Relaxed surfaces of SrGe2 (I41/amd)

Miller indices refer to the conventional cell with roughly a = 4.6 Å, c = 14.3 Å. A slab's termination, or an adsorbate's site, needn't be the most stable one. Unless it was free, the lattice is the bulk crystal's, which may come from another functional.

A (112) slab (20 Ge and 10 Sr atoms), relaxed in r2SCAN:
30
Lattice="6.5166 0 0 0 7.8884 0 0 0 28.273" pbc="T T F"
Ge 4.044 0.05 7.694
Ge 5.731 3.994 7.694
Sr 0.779 1.173 8.246
Sr 2.48 5.117 8.246
Ge 4.174 2.282 8.699
Ge 5.601 6.226 8.699
Ge 2.467 2.752 10.604
Ge 0.791 6.696 10.604
Sr 5.707 3.862 11.21
Sr 4.068 7.806 11.21
Ge 0.835 1.038 11.608
Ge 2.423 4.982 11.608
Ge 5.697 1.453 13.629
Ge 4.078 5.397 13.629
Sr 2.446 2.552 14.136
Sr 0.812 6.496 14.136
Ge 5.697 3.651 14.644
Ge 4.078 7.595 14.644
Ge 2.423 0.121 16.664
Ge 0.835 4.065 16.664
Sr 5.707 1.241 17.063
Sr 4.068 5.186 17.063
Ge 2.467 2.352 17.669
Ge 0.791 6.296 17.669
Ge 4.174 2.822 19.574
Ge 5.601 6.766 19.574
Sr 0.779 3.931 20.027
Sr 2.48 7.875 20.027
Ge 5.731 1.109 20.579
Ge 4.044 5.053 20.579

A (110) slab (40 Ge and 20 Sr atoms), relaxed in r2SCAN:
60
Lattice="6.5166 0 0 0 14.368 0 0 0 31.6914" pbc="T T F"
Sr 0.815 8.98 7.909
Ge 3.87 7.789 7.966
Ge 4.275 10.171 7.966
Ge 5.749 4.12 9.309
Ge 5.586 6.553 9.325
Ge 2.56 11.407 9.325
Ge 2.396 13.84 9.309
Sr 2.431 5.354 9.386
Sr 5.715 12.606 9.386
Ge 4.032 0.571 10.878
Ge 4.114 3.021 10.878
Sr 0.815 1.796 10.973
Ge 0.734 7.751 10.953
Ge 0.895 10.209 10.953
Sr 4.073 8.98 11.086
Ge 2.459 4.156 12.53
Ge 5.686 13.804 12.53
Sr 5.694 5.392 12.618
Ge 2.408 6.589 12.574
Ge 5.738 11.371 12.574
Sr 2.452 12.568 12.618
Ge 0.79 0.582 14.17
Sr 4.073 1.796 14.223
Ge 0.839 3.01 14.17
Ge 4.083 7.766 14.23
Ge 4.063 10.194 14.23
Sr 0.815 8.98 14.257
Ge 5.696 4.178 15.804
Sr 2.439 5.388 15.846
Sr 5.707 12.572 15.846
Ge 2.45 13.782 15.804
Ge 5.696 6.598 15.887
Ge 2.45 11.362 15.887
Sr 0.815 1.796 17.435
Ge 4.063 0.582 17.462
Ge 4.083 3.01 17.462
Ge 0.839 7.766 17.521
Sr 4.073 8.98 17.468
Ge 0.79 10.194 17.521
Ge 2.408 4.187 19.118
Sr 5.694 5.384 19.073
Sr 2.452 12.576 19.073
Ge 5.738 13.773 19.118
Ge 2.459 6.62 19.162
Ge 5.686 11.34 19.162
Sr 4.073 1.796 20.606
Ge 0.895 0.567 20.738
Ge 0.734 3.025 20.738
Sr 0.815 8.98 20.718
Ge 4.114 7.755 20.813
Ge 4.032 10.205 20.813
Sr 2.431 5.422 22.305
Sr 5.715 12.538 22.305
Ge 5.586 4.223 22.367
Ge 5.749 6.656 22.383
Ge 2.396 11.304 22.383
Ge 2.56 13.737 22.367
Ge 4.275 0.605 23.726
Ge 3.87 2.987 23.726
Sr 0.815 1.796 23.782

A (213) slab (24 Ge and 12 Sr atoms), relaxed in r2SCAN:
36
Lattice="7.8884 0 0 1.3458 10.2153 0 0 0 26.2982" pbc="T T F"
Ge 3.982 0.776 7.771
Sr 2.604 9.302 7.942
Ge 7.894 2.151 8.241
Ge 6.15 0.498 8.961
Ge 2.263 1.841 9.235
Sr 5.121 3.597 9.235
Ge 3.94 6.78 9.568
Sr 1.163 5.083 9.708
Ge 8.01 8.317 9.774
Ge 6.23 6.58 10.388
Ge 2.281 8.103 11.009
Sr 5.187 9.711 11.066
Ge 2.79 2.814 11.523
Sr 7.835 1.098 11.6
Ge 6.66 4.486 11.986
Ge 5.034 2.515 12.402
Ge 0.989 4.026 12.894
Sr 3.86 5.751 12.924
Sr 7.88 7.252 13.374
Ge 2.861 8.977 13.404
Ge 5.359 0.273 13.896
Ge 5.079 8.518 14.312
Sr 2.558 1.69 14.698
Ge 8.949 10.189 14.775
Sr 6.553 3.292 15.232
Ge 1.57 4.9 15.289
Ge 5.509 6.423 15.911
Ge 3.729 4.686 16.524
Sr 2.688 7.92 16.59
Ge 7.8 6.223 16.73
Ge 0.242 0.947 17.063
Sr 6.618 9.406 17.063
Ge 4.244 2.29 17.338
Ge 2.499 0.637 18.057
Sr 1.247 3.701 18.356
Ge 6.412 2.012 18.527

A (114) slab (40 Ge and 20 Sr atoms), relaxed in r2SCAN:
60
Lattice="6.5166 0 0 0 19.3985 0 0 0 27.4667" pbc="T T F"
Sr 3.986 2.835 7.929
Ge 2.399 5.567 8.2
Ge 5.607 15.276 8.235
Ge 0.791 3.662 8.481
Ge 4.17 13.362 8.564
Sr 2.362 16.195 8.909
Sr 5.756 6.573 8.962
Ge 0.85 9.454 9.244
Ge 3.996 19.224 9.184
Ge 2.401 7.548 9.681
Ge 5.478 17.278 9.678
Sr 4.136 10.441 9.994
Sr 0.794 0.729 10.123
Ge 5.735 3.633 10.499
Ge 2.568 13.343 10.521
Ge 0.926 11.378 10.759
Ge 4.155 1.608 10.913
Sr 2.437 4.498 11.393
Sr 5.751 14.2 11.414
Ge 4.044 7.424 11.642
Ge 0.675 17.114 11.554
Ge 5.66 5.467 12.132
Ge 2.397 15.182 12.148
Sr 0.843 8.274 12.538
Sr 4.022 17.992 12.557
Ge 5.9 11.182 12.84
Ge 2.435 1.485 12.868
Ge 4.137 9.275 13.239
Ge 0.831 18.871 13.286
Sr 5.702 2.349 13.733
Sr 2.568 12.048 13.733
Ge 0.831 5.226 14.18
Ge 4.137 14.822 14.228
Ge 2.435 3.213 14.599
Ge 5.9 12.914 14.627
Sr 4.022 6.104 14.91
Sr 0.843 15.823 14.929
Ge 2.397 8.914 15.318
Ge 5.66 18.629 15.334
Ge 4.044 16.672 15.825
Ge 0.675 6.983 15.912
Sr 2.437 0.2 16.073
Sr 5.751 9.896 16.053
Ge 4.155 3.089 16.553
Ge 0.926 12.718 16.707
Ge 2.568 10.753 16.946
Ge 5.735 1.065 16.968
Sr 0.794 3.969 17.344
Sr 4.136 13.655 17.473
Ge 5.478 6.818 17.788
Ge 2.401 16.549 17.786
Ge 0.85 14.642 18.223
Ge 3.996 4.872 18.282
Sr 5.756 17.523 18.505
Sr 2.362 7.901 18.558
Ge 4.17 10.734 18.902
Ge 0.791 1.036 18.985
Ge 5.607 8.821 19.232
Ge 2.399 18.529 19.267
Sr 3.986 1.863 19.538
